Relaxed structures: amorphous SiO2/HfO2 with an oxide layer of 75% P and 25% Tl

Each slab has the added oxide between SiO2 below and HfO2 above. Learned potentials melted, quenched and relaxed it. DFT then relaxed only its middle, for up to 12 steps.

A slab (Hf24O112P6Si24Tl2), relaxed in r2SCAN:
168
Lattice="10.5 0 0 0 10.5 0 0 0 30" pbc="T T F"
O 9.397 2.346 5.177
O 0.727 4.237 5.211
O 8.346 4.826 5.184
O 1.41 1.772 5.647
Si 9.644 3.925 5.579
O 10.32 10.194 5.668
O 6.551 6.678 5.791
O 3.377 3.662 5.854
Si 10.37 1.303 5.963
Si 1.814 3.294 6.057
O 2.364 9.515 6.172
Si 7.235 5.285 6.301
O 6.019 4.172 6.446
O 4.699 8.564 6.396
Si 0.819 9.331 6.623
O 4.219 6.012 6.716
Si 4.443 4.417 6.838
Si 5.361 7.169 6.783
O 0.429 7.787 6.951
O 9.6 4.135 7.166
Si 3.451 9.07 7.3
O 9.992 1.498 7.545
O 1.483 3.366 7.655
O 7.773 5.666 7.81
O 2.749 7.837 8.138
O 0.869 9.965 8.123
Si 0.24 4.218 8.284
Si 1.226 7.245 8.3
O 5.928 7.349 8.31
O 4.053 10.207 8.303
O 4.112 3.984 8.363
O 0.948 5.666 8.396
Si 10.428 0.563 8.798
Si 7.18 6.592 8.993
O 9.094 10.227 9.181
O 6.327 10.453 9.498
O 10.027 3.683 9.685
O 0.697 7.906 9.662
O 8.182 7.594 9.756
Si 4.741 10.332 9.811
O 0.793 1.28 9.911
Si 4.033 4.145 9.955
Si 7.819 0.138 10.084
O 6.605 5.63 10.104
O 8.07 1.734 10.246
O 2.861 3.197 10.538
O 3.618 5.633 10.534
O 5.427 3.527 10.552
O 4.261 1.069 10.74
Si 9.105 2.871 10.799
O 4.465 9.106 10.893
Si 6.559 4.489 11.223
Si 0.757 8.256 11.222
Si 8.405 8.05 11.32
O 7.97 9.634 11.362
Si 0.727 0.966 11.507
O 8.062 3.904 11.482
Si 3.377 2.107 11.625
O 0.743 9.844 11.588
O 1.97 7.381 11.828
O 9.891 7.738 11.833
O 10.005 2.003 11.896
Si 3.091 6.228 11.957
O 2.066 1.406 12.246
O 7.64 7.069 12.305
O 5.895 5.086 12.534
Si 4.565 8.816 12.49
O 4.295 7.162 12.629
O 4.065 2.838 12.898
O 2.706 5.092 13.027
O 5.932 8.797 13.265
Hf 6.252 6.747 13.53
O 3.518 9.631 13.465
Tl 7.183 1.119 13.719
Si 3.333 3.872 13.954
O 8.653 9.836 14.377
O 2.209 3.152 14.836
O 4.652 0.982 14.903
O 4.459 4.707 14.88
P 3.784 10.238 14.932
O 6.849 5.47 14.989
O 0.052 0.6 15.423
P 9.616 9.844 15.518
O 2.483 10.48 15.617
O 10.24 8.398 15.719
O 4.577 9.02 15.695
O 6.169 3.154 15.848
P 5.809 4.629 15.754
O 6.942 8.169 16.185
Hf 1.467 1.886 16.279
Tl 2.047 6.429 16.303
O 6.296 0.119 16.631
O 10.337 3.282 16.601
O 9.468 5.718 16.69
P 5.88 9.167 16.696
O 8.901 9.929 16.943
O 3.219 2.14 17.091
O 5.579 5.32 17.056
Hf 5.117 1.835 17.168
Hf 8.785 7.663 17.169
P 9.828 4.423 17.473
O 5.409 8.778 18.07
O 0.595 4.848 18.248
O 0.852 1.1 18.341
O 8.665 4.027 18.399
O 7.744 6.581 18.491
O 5.308 3.258 18.556
O 2.345 6.637 18.784
Hf 9.711 0.022 18.852
O 4.927 0.75 18.862
O 9.554 8.406 18.906
O 8.328 1.341 18.951
Hf 6.454 5.034 19.069
O 4.828 6.21 19.293
P 3.533 6.863 19.744
Hf 5.374 9.598 20.045
O 2.644 3.407 20.056
Hf 1.245 5.026 20.136
O 3.723 8.324 20.135
Hf 1.529 1.817 20.297
Hf 4.977 2.219 20.332
O 7.111 8.811 20.289
Hf 8.596 2.628 20.386
O 0.013 3.337 20.43
Hf 8.394 7.287 20.381
O 6.747 3.432 20.494
O 10.197 0.693 20.74
O 3.275 0.881 20.821
O 6.975 5.962 20.808
O 10.149 6.087 20.787
O 6.326 0.775 20.875
O 3.015 5.959 20.902
O 1.436 2.068 22.476
O 4.942 2.064 22.474
O 8.442 2.066 22.474
O 1.435 7.319 22.488
O 4.941 7.316 22.486
O 8.443 7.318 22.487
O 1.444 4.792 22.681
O 4.944 4.79 22.677
O 8.446 4.791 22.679
O 1.443 10.039 22.674
O 4.944 10.037 22.671
O 8.445 10.038 22.674
Hf 3.194 0.653 22.957
Hf 6.695 0.652 22.957
Hf 10.193 0.656 22.959
Hf 3.194 5.905 22.971
Hf 6.696 5.904 22.971
Hf 10.194 5.908 22.974
Hf 1.444 3.316 24.063
Hf 4.944 3.315 24.06
Hf 8.445 3.315 24.062
Hf 1.443 8.572 24.07
Hf 4.944 8.571 24.066
Hf 8.444 8.57 24.069
O 3.193 2.022 24.428
O 6.694 2.021 24.429
O 10.192 2.023 24.434
O 3.191 7.276 24.441
O 6.693 7.275 24.442
O 10.191 7.276 24.449
O 3.197 4.463 24.494
O 6.694 4.462 24.492
O 10.196 4.464 24.495
O 3.195 9.718 24.488
O 6.693 9.718 24.489
O 10.194 9.719 24.491

A slab (Hf24O112P6Si24Tl2), relaxed in r2SCAN:
168
Lattice="10.5 0 0 0 10.5 0 0 0 30" pbc="T T F"
O 9.19 0.723 5.175
O 6.332 1.3 5.155
O 3.861 0.31 5.318
O 1.359 10.039 5.401
O 3.289 8.157 5.582
O 3.444 5.372 5.734
Si 7.74 1.018 5.929
Si 10.483 0.13 6.047
Si 4.929 1.329 6.008
Si 2.856 9.693 5.964
O 4.402 2.863 6.089
Si 3.821 6.833 6.361
O 5.456 6.79 6.378
O 7.414 4.981 6.648
O 1.947 3.514 6.734
Si 3.469 4.04 6.684
O 8.003 7.577 6.744
O 7.447 10.14 6.711
O 0.426 1.409 6.917
O 7.867 2.301 6.916
O 9.841 3.925 6.882
O 9.927 9.384 6.92
Si 6.879 6.454 7.073
Si 0.567 2.962 7.308
Si 8.284 3.799 7.343
Si 8.409 9.022 7.349
O 5.157 0.792 7.542
O 3.045 9.826 7.594
O 3.082 6.84 7.839
O 3.98 4.497 8.189
O 5.314 8.679 8.362
Si 4.472 10.071 8.368
O 6.716 6.516 8.692
O 0.556 2.949 8.926
O 8.104 3.951 8.935
O 8.279 9.181 8.941
Si 3.432 5.735 9.084
O 3.059 2.303 9.524
O 0.427 8.497 9.527
Si 7.773 5.555 9.575
O 9.024 6.631 9.704
O 4.53 0.163 9.85
Si 1.477 2.078 9.942
Si 4.651 8.145 9.895
Si 9.326 8.26 9.862
O 1.328 0.452 9.977
O 4.51 6.55 9.979
O 3.068 8.688 10.13
O 2.498 5.081 10.286
Si 1.555 9.353 10.37
Si 4.121 1.569 10.486
O 5.467 2.403 10.833
O 7.164 5.226 11.045
O 5.795 8.616 10.967
O 1.274 2.922 11.32
O 9.128 8.839 11.341
Si 2.183 4.233 11.672
O 6.713 0.368 11.915
O 3.368 1.222 11.883
O 1.163 9.232 11.942
O 9.485 4.703 12.078
Si 6.293 1.94 12.166
Si 7.899 4.512 12.298
P 5.984 9.482 12.275
O 7.542 2.932 12.374
O 3.398 3.657 12.616
Si 10.224 8.755 12.557
O 1.442 5.176 12.742
O 10.328 7.161 12.823
Si 10.44 5.608 13.031
O 4.706 9.716 12.954
O 7.034 8.699 13.058
Si 3.684 2.145 13.178
O 5.295 2.069 13.457
O 7.551 5.265 13.719
O 9.682 9.47 13.858
O 2.82 1.652 14.484
Tl 4.212 7.588 14.492
O 9.916 5.271 14.559
Hf 7.912 9.035 14.821
P 8.424 5.575 15.036
O 2.856 9.62 14.995
O 8.319 7.072 15.292
P 3.012 0.467 15.549
O 7.973 0.394 15.574
O 6.133 9.16 15.708
Tl 9.366 2.361 16.22
O 8.066 4.686 16.15
O 4.258 0.846 16.335
O 1.72 0.696 16.558
Hf 6.3 0.428 16.655
O 3.967 6.732 16.928
O 6.938 2.33 17.296
P 1.479 10.418 17.924
O 5.41 4.893 17.967
P 4.942 6.359 17.966
O 0.209 9.555 18.006
O 2.673 9.489 18.138
O 6.113 7.31 18.218
O 6.878 10.125 18.344
Hf 6.528 3.442 18.79
O 1.386 1.037 18.975
O 8.541 5.07 19.181
O 5.211 2.137 19.445
O 4.172 6.539 19.396
O 0.438 4.066 19.497
O 1.242 7.009 19.544
Hf 6.494 8.774 19.648
O 8.586 2.747 19.704
O 8.324 7.801 19.737
Hf 2.956 8.271 19.787
P 9.476 4.045 19.877
Hf 10.225 8.484 19.851
O 4.542 9.479 20.161
O 9.672 10.233 20.599
O 6.368 4.827 20.66
O 1.543 9.378 20.692
Hf 1.184 0.84 21.016
Hf 4.964 0.92 20.96
Hf 1.206 5.638 21.045
Hf 8.007 6.169 20.994
O 6.816 10.218 21.037
Hf 8.285 1.104 21.134
O 2.894 4.617 21.142
Hf 4.588 5.62 21.2
O 9.548 4.635 21.333
O 3.027 1.546 21.453
O 10.033 7.183 21.513
O 6.357 7.279 21.482
O 10.122 1.998 21.62
O 6.543 2.117 21.632
O 3.031 7.177 21.561
O 1.249 0.8 23.19
O 4.746 0.801 23.192
O 8.248 0.8 23.192
O 1.25 6.051 23.195
O 4.747 6.05 23.196
O 8.245 6.052 23.195
O 1.247 3.322 23.383
O 4.747 3.323 23.388
O 8.248 3.323 23.386
O 1.247 8.572 23.386
O 4.75 8.575 23.385
O 8.246 8.572 23.389
Hf 2.997 2.205 23.676
Hf 6.497 2.205 23.676
Hf 9.997 2.204 23.676
Hf 2.998 7.455 23.679
Hf 6.496 7.454 23.682
Hf 9.997 7.454 23.68
Hf 1.248 4.788 24.774
Hf 4.747 4.789 24.777
Hf 8.247 4.788 24.775
Hf 1.248 10.039 24.772
Hf 4.749 10.039 24.773
Hf 8.248 10.038 24.774
O 2.996 0.829 25.148
O 6.498 0.823 25.143
O 9.997 0.824 25.145
O 9.998 6.075 25.149
O 2.995 3.637 25.203
O 6.498 3.633 25.205
O 9.998 3.635 25.203
O 2.997 6.079 25.151
O 6.494 6.074 25.151
O 2.999 8.889 25.202
O 6.497 8.883 25.21
O 9.998 8.885 25.206

A slab (Hf24O112P6Si24Tl2), relaxed in r2SCAN:
168
Lattice="10.5 0 0 0 10.5 0 0 0 30" pbc="T T F"
O 3.067 4.83 5.184
O 5.625 4.54 5.303
O 4.667 7.1 5.252
O 2.52 8.545 5.379
O 5.421 1.825 5.564
O 1.335 2.779 5.593
O 0.708 10.421 5.636
Si 4.436 5.567 5.697
O 0.04 7.7 5.713
O 4.965 9.688 5.696
O 9.241 5.176 5.824
Si 4.02 8.399 5.988
O 3.071 0.876 6.085
O 7.597 3.036 6.062
Si 1.106 8.886 6.096
Si 1.522 1.25 6.199
Si 5.995 3.208 6.168
Si 2.011 4.146 6.225
Si 4.64 0.647 6.33
Si 10.241 6.297 6.491
O 1.077 5.396 6.679
Si 8.636 4.002 6.793
O 4.352 5.691 7.318
O 9.753 3.099 7.534
O 2.792 3.655 7.579
O 3.855 8.33 7.618
O 1.115 1.322 7.744
O 5.402 3.393 7.693
O 1.316 8.785 7.723
O 5.012 0.699 7.914
O 7.817 4.798 7.949
O 9.558 6.74 7.911
Si 4.153 4.334 8.177
Si 10.461 2.067 8.552
Si 2.661 8.774 8.64
Si 8.626 5.834 8.879
O 9.53 0.911 9.254
Si 4.395 0.585 9.418
O 3.061 10.159 9.364
O 7.505 6.841 9.513
O 4.134 4.767 9.7
O 0.534 2.96 9.761
O 2.551 7.632 9.752
O 3.881 2.024 10.005
O 9.339 5.125 10.107
O 5.464 10.48 10.488
Si 9.465 0.414 10.796
O 0.754 6.289 11.037
Si 7.15 6.828 11.085
O 7.962 0.036 11.197
Si 4.515 5.156 11.217
Si 2.145 7.04 11.186
O 10.454 9.667 11.156
Si 0.393 2.936 11.368
O 5.99 5.739 11.411
O 6.537 8.273 11.43
Si 3.484 2.523 11.507
Si 6.535 9.862 11.531
Si 9.874 5.65 11.661
O 10 1.619 11.753
O 1.946 2.886 11.819
O 3.37 6.154 11.754
O 4.424 3.741 12.001
O 8.472 6.506 11.97
O 10.141 4.102 12.167
O 1.947 8.252 12.24
O 3.791 1.279 12.469
Si 0.755 9.279 12.511
O 6.319 10.149 13.131
O 1.496 0.051 13.172
O 10.443 6.192 13.399
Si 2.972 0.508 13.591
O 10.163 8.69 13.585
O 4.007 9.823 13.982
Tl 8.287 2.155 14.284
P 10.12 7.308 14.361
P 5.48 10.223 14.472
O 2.728 1.459 14.909
O 5.606 1.136 14.955
O 8.766 7.192 15.037
O 0.722 7.424 15.451
O 5.833 9.148 15.471
O 10.314 2.981 16.081
P 2.494 0.853 16.334
Tl 4.889 3.465 16.288
O 1.036 0.388 16.426
O 8.718 0.782 16.521
O 3.469 10.243 16.576
O 1.493 4.786 16.744
O 9.544 5.287 16.91
P 0.087 4.176 17.019
Hf 1.857 6.767 16.98
O 3.582 7.576 17.029
Hf 8.271 6.96 17.074
O 8.823 8.861 17.217
O 2.672 2.041 17.297
O 6.341 7.154 17.284
Hf 4.924 8.997 17.511
P 8.218 10.233 17.539
Hf 10.401 1.506 17.707
O 6.742 10.178 17.794
O 0.072 3.445 18.39
O 6.693 4.352 18.491
O 5.024 2.493 18.701
O 1.082 6.955 18.7
O 9.041 0.274 18.781
O 4.197 10.408 19.035
O 8.194 6.681 19.055
O 1.202 0.843 19.157
O 4.277 5.418 19.232
Hf 5.987 6.338 19.203
Hf 3.151 1.644 19.337
P 6.276 3.154 19.368
O 5.091 8.176 19.435
O 7.421 2.155 19.504
O 7.609 9.135 20.315
O 2.73 3.195 20.413
Hf 7.891 0.486 20.697
Hf 1.153 7.087 20.672
O 10.293 8.647 20.654
O 5.832 3.649 20.755
O 2.455 8.709 20.816
Hf 4.4 9.583 20.847
Hf 3.956 4.537 20.942
Hf 8.35 7.433 20.891
Hf 0.957 10.233 20.894
O 2.922 0.652 21.215
O 6.503 6.502 21.176
O 5.995 0.525 21.333
O 9.786 0.817 21.371
O 2.729 6.06 21.401
O 9.925 6.251 21.367
O 1.027 4.764 22.996
O 4.524 4.762 22.997
O 8.024 4.763 22.995
O 1.025 10.014 22.994
O 4.524 10.013 22.995
O 8.025 10.014 22.993
O 1.027 2.041 23.189
O 4.526 2.04 23.19
O 8.025 2.04 23.188
O 1.026 7.291 23.189
O 4.526 7.289 23.192
O 8.027 7.29 23.188
Hf 2.775 0.927 23.479
Hf 6.275 0.927 23.478
Hf 9.776 0.928 23.477
Hf 2.775 6.176 23.481
Hf 6.275 6.176 23.48
Hf 9.776 6.177 23.48
Hf 1.026 3.512 24.578
Hf 4.526 3.512 24.58
Hf 8.026 3.512 24.579
Hf 1.026 8.764 24.579
Hf 4.527 8.763 24.58
Hf 8.026 8.763 24.576
O 9.774 10.057 24.95
O 2.777 2.365 25.003
O 6.276 2.367 25.003
O 9.775 2.365 25.002
O 2.773 4.807 24.956
O 6.275 4.808 24.955
O 9.775 4.806 24.952
O 2.776 7.616 25.005
O 6.277 7.618 25.003
O 9.776 7.616 25.004
O 2.773 10.058 24.953
O 6.276 10.058 24.952

A slab (Hf24O112P6Si24Tl2), relaxed in r2SCAN:
168
Lattice="10.5 0 0 0 10.5 0 0 0 30" pbc="T T F"
O 4.816 9.271 5.192
O 5.303 1.534 5.319
O 2.946 6.941 5.416
O 7.318 10.379 5.404
O 1.127 8.597 5.507
O 5.71 4.229 5.62
Si 5.718 0.02 5.766
O 1.994 0.681 5.836
O 5.503 6.865 5.9
Si 4.252 7.87 5.908
O 0.053 6.23 5.983
O 7.854 5.862 6.118
Si 1.434 7.113 6.101
O 9.991 10.393 6.11
Si 5.011 2.874 6.201
O 3.381 3.003 6.167
O 0.699 2.908 6.276
Si 1.025 9.971 6.335
Si 8.499 0.38 6.416
O 8.59 2.023 6.393
Si 6.28 5.552 6.407
Si 2.096 2.129 6.592
Si 9.253 5.872 6.951
Si 9.8 2.844 7.123
O 5.594 0.103 7.389
O 3.852 8.416 7.375
O 9.397 4.352 7.489
O 5.571 2.79 7.745
O 1.685 7.072 7.721
O 1.512 9.627 7.865
O 8.112 10.235 7.859
O 6.005 5.307 8.008
O 2.183 1.842 8.196
O 9.069 6.907 8.214
Si 2.499 8.381 8.257
O 10.091 1.973 8.46
Si 6.66 10.375 8.571
Si 5.738 3.947 8.884
O 6.232 8.989 9.228
Si 0.97 1.789 9.273
O 6.769 0.999 9.717
O 4.326 4.056 9.74
Si 9.245 6.91 9.816
O 3.009 8.211 9.795
O 6.874 3.774 10.027
O 0.825 0.451 10.195
O 1.073 3.062 10.252
O 9.362 5.39 10.36
O 7.975 7.613 10.525
O 0.044 7.695 10.456
Si 6.643 8.482 10.693
Si 3.798 7.539 11.058
O 5.415 7.533 11.093
Si 7.35 0.813 11.228
O 8.958 0.954 11.289
Si 3.927 4.463 11.282
O 3.37 5.995 11.257
Si 10.475 0.482 11.587
Si 6.743 3.655 11.663
O 6.907 9.789 11.653
Si 1.208 3.157 11.864
O 2.776 3.577 12.036
Si 9.385 5.176 11.973
O 6.763 2.071 12.064
O 5.324 4.306 12.115
Si 0.018 7.898 12.091
O 3.481 8.502 12.342
O 10.319 9.513 12.286
O 0.736 1.676 12.447
O 0.165 4.281 12.393
O 7.987 4.44 12.367
O 9.518 6.693 12.623
O 1.354 7.532 12.936
P 2.527 8.386 13.582
O 2.127 9.703 14.091
O 3.196 7.444 14.597
O 1.181 3.496 15.148
Tl 0.139 0.663 15.174
Tl 8.924 5.104 15.672
O 7.322 6.982 16.103
O 9.98 7.699 16.22
O 7.508 2.984 16.387
P 1.887 3.838 16.384
O 3.196 2.838 16.493
O 2.495 5.27 16.514
Hf 3.462 7.095 16.57
O 5.164 8.204 16.784
O 2.084 0.586 16.989
O 4.689 0.799 16.963
O 5.178 5.821 16.979
P 6.189 7.05 17.027
O 8.597 0.786 17.139
O 1.82 8.156 17.052
P 3.341 1.423 17.167
P 0.337 7.902 17.384
P 7.983 2.168 17.514
O 1.104 3.754 17.698
O 0.344 6.693 18.446
O 10.439 9.072 18.377
O 8.946 2.831 18.539
O 6.868 1.653 18.618
O 6.544 7.022 18.564
O 3.291 1.62 18.735
O 3.387 6.752 18.749
O 3.575 4.2 18.941
O 6.905 4.377 18.94
O 3.583 9.518 18.92
O 7.041 9.537 18.882
Hf 1.879 5.239 19.028
Hf 5.326 0.061 19.053
Hf 8.8 0.072 19.11
O 0.089 1.029 19.138
Hf 1.777 0.012 19.195
Hf 5.27 5.277 19.21
Hf 10.251 2.7 20.347
Hf 7.125 3.001 20.349
Hf 3.503 2.76 20.442
O 1.521 3.743 20.352
Hf 10.4 7.68 20.387
Hf 3.545 8.026 20.362
Hf 7.073 7.993 20.353
O 1.629 8.939 20.453
O 8.909 9.077 20.49
O 5.312 9.074 20.595
O 5.127 1.27 20.652
O 1.995 1.176 20.833
O 8.58 1.261 20.756
O 5.23 3.84 20.765
O 1.661 6.397 20.759
O 5.239 6.575 20.788
O 8.703 6.63 20.765
O 8.817 3.863 20.909
O 3.479 2.392 22.447
O 6.975 2.388 22.448
O 10.48 2.387 22.453
O 3.481 7.642 22.455
O 6.977 7.638 22.457
O 10.476 7.637 22.457
O 3.474 5.115 22.649
O 6.975 5.114 22.649
O 10.48 5.111 22.648
O 6.978 10.361 22.647
O 10.476 10.362 22.644
O 3.475 10.366 22.652
Hf 1.726 0.978 22.934
Hf 5.228 0.976 22.935
Hf 8.726 0.977 22.934
Hf 1.727 6.226 22.942
Hf 5.226 6.228 22.942
Hf 8.729 6.228 22.939
Hf 3.476 3.639 24.034
Hf 6.975 3.64 24.032
Hf 10.477 3.641 24.035
Hf 3.476 8.892 24.039
Hf 6.978 8.889 24.039
Hf 10.477 8.894 24.036
O 1.734 2.345 24.407
O 5.228 2.345 24.406
O 8.72 2.349 24.404
O 1.733 7.598 24.411
O 5.227 7.595 24.416
O 8.729 7.597 24.413
O 1.725 4.786 24.467
O 5.223 4.786 24.463
O 8.728 4.788 24.459
O 1.722 10.039 24.461
O 5.228 10.035 24.46
O 8.728 10.039 24.46

A slab (Hf24O112P6Si24Tl2), relaxed in r2SCAN:
168
Lattice="10.5 0 0 0 10.5 0 0 0 30" pbc="T T F"
O 3.835 1.949 5.218
O 5.42 7.312 5.217
O 4.566 9.791 5.3
O 7.179 9.641 5.378
O 4.214 4.76 5.465
O 2.009 0.063 5.651
O 0.617 8.298 5.708
O 9.753 10.49 5.71
O 0.619 5.64 5.844
O 2.869 7.014 5.756
Si 5.799 8.831 5.783
Si 3.579 0.453 5.861
Si 4.319 6.324 5.96
O 7.817 1.751 6.067
Si 3.627 3.347 6.064
Si 8.202 0.136 6.19
O 2.006 3.444 6.241
Si 0.658 9.84 6.206
Si 1.352 7.005 6.304
O 9.778 3.491 6.352
Si 0.667 4.243 6.674
Si 8.435 2.931 7.052
O 3.978 0.544 7.439
O 5.976 8.555 7.376
O 4.425 3.103 7.46
O 7.401 4.099 7.575
O 4.625 6.351 7.563
O 0.725 9.852 7.815
O 8.092 10.269 7.785
O 1.272 7.04 7.938
Si 4.677 1.736 8.298
O 0.771 4.534 8.273
O 8.822 2.155 8.419
Si 5.634 7.336 8.389
O 6.238 1.427 8.622
Si 7.788 0.97 8.833
O 6.863 6.361 8.838
Si 7.037 4.76 9.032
Si 1.148 5.893 9.076
Si 1.153 9.697 9.328
O 2.472 8.804 9.598
O 5.004 8.014 9.695
O 1.51 0.689 9.826
O 4.004 1.788 9.756
O 5.672 4.255 9.781
O 2.548 5.752 9.882
O 8.224 4.39 10.095
O 0.012 6.263 10.176
O 10.369 9.197 10.224
O 8.087 0.741 10.385
Si 3.803 8.705 10.53
O 4.248 10.158 11.061
Si 1.343 1.006 11.388
Si 4.16 1.307 11.354
Si 5.35 4.093 11.377
Si 2.905 6.043 11.445
O 10.469 1.838 11.512
Si 8.943 1.274 11.655
Si 8.187 4.212 11.718
O 3.438 7.574 11.671
O 5.181 2.546 11.781
Si 10.49 6.254 11.805
O 2.648 1.76 11.926
O 4.083 5.002 11.86
Si 10.268 9.28 11.859
O 8.257 2.646 12.201
O 6.679 4.682 12.175
O 1.157 10.093 12.242
O 9.358 5.185 12.313
O 1.505 5.867 12.274
O 10.125 7.753 12.385
O 9.114 10.315 12.421
O 4.499 0.734 13.246
O 5.907 9.104 13.633
P 5.281 10.334 14.168
Tl 5.831 6.704 14.357
Tl 2.418 1.749 14.625
O 6.526 0.827 14.703
O 1.948 4.304 14.798
O 10.105 3.444 15.432
O 4.418 10.103 15.441
P 0.788 4.432 15.704
O 0.315 5.877 15.951
P 6.671 1.284 16.183
O 5.404 2.276 16.342
O 7.961 2.011 16.434
O 10.484 0.525 16.812
O 0.359 8.522 16.827
O 6.142 4.569 16.989
O 6.427 0.117 17.095
O 5.288 7.781 17.051
Hf 9.908 2.454 17.243
O 1.103 3.781 17.166
O 2.335 10.229 17.178
P 0.841 9.856 17.341
P 5.206 3.468 17.401
O 7.795 7.505 17.351
O 8.858 4.994 17.516
Hf 9.833 6.749 17.544
Hf 4.534 9.745 17.473
O 3.738 3.731 17.559
P 6.453 7.595 18.053
O 4.452 0.834 18.744
O 5.87 2.989 18.753
Hf 7.583 4.393 18.805
O 0.676 5.776 18.798
O 0.813 2.07 18.919
O 6.258 6.295 18.939
O 6.243 8.857 18.942
O 0.751 9.823 18.909
O 8.834 2.759 18.996
Hf 2.063 4.108 19.041
O 3.536 9.107 19.273
O 9.459 7.675 19.473
Hf 2.476 0.595 19.553
O 3.326 5.438 19.861
O 3.067 2.622 19.998
O 8.462 5.184 20.354
O 8.997 0.391 20.501
Hf 4.949 2.109 20.536
Hf 10.044 2.046 20.552
Hf 5.033 5.808 20.63
Hf 10.258 5.962 20.592
Hf 10.127 9.267 20.552
Hf 5.019 9.461 20.616
O 0.73 4.07 20.876
O 5.887 4.036 21.027
O 0.968 0.544 21.084
O 3.655 0.461 21.139
O 6.188 0.586 21.059
O 0.799 7.635 21.195
O 5.713 7.606 21.175
O 4.884 2.324 22.738
O 10.138 2.308 22.739
O 4.887 5.813 22.738
O 10.142 5.811 22.741
O 4.886 9.311 22.731
O 10.135 9.316 22.734
O 2.163 2.317 22.938
O 7.412 2.317 22.933
O 2.165 5.815 22.934
O 7.417 5.811 22.927
O 2.163 9.316 22.926
O 7.409 9.313 22.937
Hf 1.047 0.565 23.22
Hf 6.3 0.565 23.22
Hf 1.05 4.066 23.225
Hf 6.296 4.066 23.223
Hf 1.05 7.566 23.218
Hf 6.299 7.56 23.219
Hf 3.633 2.317 24.324
Hf 8.884 2.312 24.322
Hf 3.635 5.816 24.323
Hf 8.883 5.811 24.321
Hf 3.633 9.315 24.314
Hf 8.886 9.312 24.319
O 2.486 0.564 24.745
O 4.926 0.567 24.686
O 7.737 0.566 24.747
O 10.177 0.56 24.693
O 4.927 4.068 24.698
O 7.735 4.066 24.749
O 10.176 4.061 24.695
O 2.486 7.569 24.745
O 4.927 7.566 24.691
O 7.737 7.558 24.747
O 10.177 7.567 24.688
O 2.486 4.069 24.755
